Relaxed point defects in CaYMg17 (R3m)

Each is one defect in a periodic cell, named by the atoms that it adds and removes. Nearby atoms may have rearranged, and its site needn't be the most stable one. Unless it was free, the lattice is the bulk crystal's, which may come from another functional.

One interstitial H atom (Ca2HMg34Y2), relaxed in r2SCAN with the lattice free:
39
Lattice="-10.26 0.0012 0.0118 5.129 8.901 -0.0143 -25.6366 -14.8236 -10.1052" pbc="T T T"
Mg -29.257 -9.202 -10.103
Mg -30.765 -11.865 -8.598
Mg -23.045 -7.4 -7.807
Mg -17.944 -7.402 -7.849
Mg -20.497 -2.984 -7.82
Mg -28.19 -10.377 -7.596
Mg -23.057 -10.382 -7.602
Mg -25.625 -5.927 -7.605
Mg -20.499 -8.784 -7.385
Mg -22.97 -4.499 -7.384
Mg -18.023 -4.5 -7.402
Mg -25.637 -8.893 -6.627
Mg -16.937 -6.188 -5.076
Mg -13.796 -6.201 -5.081
Mg -18.955 -2.701 -5.076
Mg -11.787 -2.704 -5.085
Mg -17.382 0.013 -5.082
Mg -13.346 0.031 -5.095
Y -20.498 -5.916 -4.994
Ca -15.385 -2.956 -4.923
Mg -10.247 -0.006 -3.62
Mg -5.095 0.048 -2.78
Mg -7.698 4.464 -2.771
Mg -2.479 4.487 -2.711
Mg -10.233 -2.985 -2.56
Mg -12.819 1.509 -2.563
Mg -7.648 1.495 -2.575
Mg -12.873 -1.513 -2.355
H -6.147 -2.99 -2.271
Mg -7.58 -1.523 -2.319
Mg -10.223 2.97 -2.331
Mg -5.117 2.983 -1.511
Y -0.069 5.924 -0.192
Ca -10.231 -0.016 0
Mg -3.554 0.233 -0.028
Mg -6.646 0.294 -0.017
Mg -8.234 2.985 -0.02
Mg -2.014 2.954 -0.012
Mg -6.729 5.687 -0.03
